Relaxed structures: Zn0.3125Cd0.6875Se/Zn0.375Cd0.5Mg0.125Se on Zn0.375Cd0.625Se(001)

Each layer is strained to the substrate's lattice, and an alloy is one quasirandom cell.

Bulk Zn0.375Cd0.5Mg0.125Se, strained in its (001) plane (8 Cd, 2 Mg, 16 Se and 6 Zn atoms), relaxed in r2SCAN+rVV10:
32
Lattice="8.4004 0 0 0 8.4004 0 0 0 11.7575" pbc="T T T"
Zn 0.045 0.007 0.806
Cd 4.148 0.021 0.813
Cd 0.044 4.183 0.798
Cd 4.142 4.185 0.804
Se 6.415 0.054 2.172
Se 1.977 0.001 2.346
Se 6.294 4.146 2.307
Se 2.093 4.202 2.474
Zn 2.062 2.065 3.75
Mg 6.351 2.055 3.736
Zn 2.057 6.339 3.748
Cd 6.34 6.345 3.74
Se 4.144 1.977 5.064
Se 4.088 6.412 5.126
Se 0.068 2.102 5.198
Se 0.11 6.302 5.248
Zn 0.043 0.015 6.545
Zn 4.152 0.013 6.535
Cd 4.163 4.178 6.545
Zn 0.048 4.19 6.553
Se 6.298 0.006 7.807
Se 2.099 0.057 7.911
Se 6.421 4.201 7.939
Se 1.983 4.146 8.04
Mg 2.049 2.056 9.497
Cd 6.345 2.056 9.49
Cd 2.062 6.345 9.482
Cd 6.352 6.352 9.476
Se 4.141 2.102 10.945
Se 4.203 6.304 11.004
Se 0.057 1.974 11.088
Se 0.012 6.415 11.136

A superlattice of the two layers (27 Cd, 3 Mg, 48 Se and 18 Zn atoms), relaxed in r2SCAN:
96
Lattice="8.4004 0 0 0 8.4004 0 0 0 35.6565" pbc="T T T"
Zn 0.005 0.029 0.735
Zn 4.191 0.036 0.705
Zn 0.004 4.165 0.726
Cd 4.208 4.172 0.659
Se 2.108 0.013 2.035
Se 6.29 0.096 2.08
Se 2.009 4.197 2.108
Se 6.397 4.1 2.162
Zn 6.321 2.077 3.588
Cd 2.089 6.327 3.638
Cd 6.311 6.322 3.632
Cd 2.096 2.083 3.658
Se 4.329 2.102 5.067
Se 8.28 2.088 5.089
Se 0.008 6.298 5.239
Se 4.19 6.299 5.218
Cd 4.18 0.053 6.746
Cd 0.01 0.046 6.753
Cd 0.01 4.142 6.762
Cd 4.183 4.148 6.756
Se 6.3 0.005 8.302
Se 6.296 4.201 8.327
Se 2.088 0.118 8.384
Se 2.098 4.077 8.409
Zn 2.078 2.082 9.876
Cd 6.323 2.091 9.895
Cd 2.075 6.309 9.877
Cd 6.328 6.317 9.887
Se 4.091 2.012 11.305
Se 0.109 2.11 11.385
Se 4.211 6.403 11.441
Se 8.391 6.296 11.523
Zn 0.002 0.048 12.778
Zn 4.205 0.053 12.784
Zn 0.005 4.157 12.801
Cd 4.223 4.161 12.845
Se 2.1 0.014 14.08
Se 6.311 0.139 14.145
Se 1.979 4.203 14.229
Se 6.445 4.081 14.298
Cd 2.064 2.056 15.739
Zn 6.364 2.06 15.723
Cd 2.053 6.362 15.722
Cd 6.356 6.36 15.68
Se 4.317 2.097 17.114
Se 4.208 6.303 17.221
Se 8.308 1.969 17.26
Se 0 6.417 17.366
Zn 0.005 0.018 18.782
Cd 4.172 0.033 18.771
Cd 0.014 4.164 18.755
Cd 4.174 4.168 18.76
Se 6.407 0.06 20.188
Se 1.976 0.02 20.287
Se 6.294 4.142 20.313
Se 2.094 4.189 20.408
Zn 2.055 2.07 21.722
Mg 6.338 2.061 21.749
Zn 2.06 6.337 21.691
Cd 6.343 6.342 21.742
Se 4.129 1.978 23.058
Se 4.076 6.409 23.106
Se 0.069 2.102 23.188
Se 0.13 6.299 23.229
Zn 0.05 0.01 24.538
Zn 4.147 0.008 24.524
Cd 4.16 4.179 24.542
Zn 0.054 4.189 24.552
Se 6.299 0 25.805
Se 2.102 0.059 25.918
Se 6.423 4.197 25.94
Se 1.985 4.144 26.049
Cd 6.354 2.049 27.502
Mg 2.069 2.058 27.512
Cd 2.066 6.346 27.494
Cd 6.353 6.348 27.488
Se 4.149 2.099 28.97
Se 4.204 6.299 29.027
Se 0.074 1.97 29.103
Se 0.014 6.411 29.155
Zn 0.047 0.004 30.591
Cd 4.136 0.015 30.603
Cd 0.048 4.177 30.583
Cd 4.132 4.183 30.598
Se 6.414 0.063 31.95
Se 6.294 4.142 32.094
Se 1.968 8.39 32.153
Se 2.085 4.207 32.286
Mg 6.341 2.054 33.525
Cd 6.343 6.351 33.515
Zn 2.045 2.061 33.556
Zn 2.042 6.337 33.595
Se 4.144 1.968 34.85
Se 4.112 6.432 34.936
Se 0.044 2.092 35.006
Se 0.069 6.304 35.087
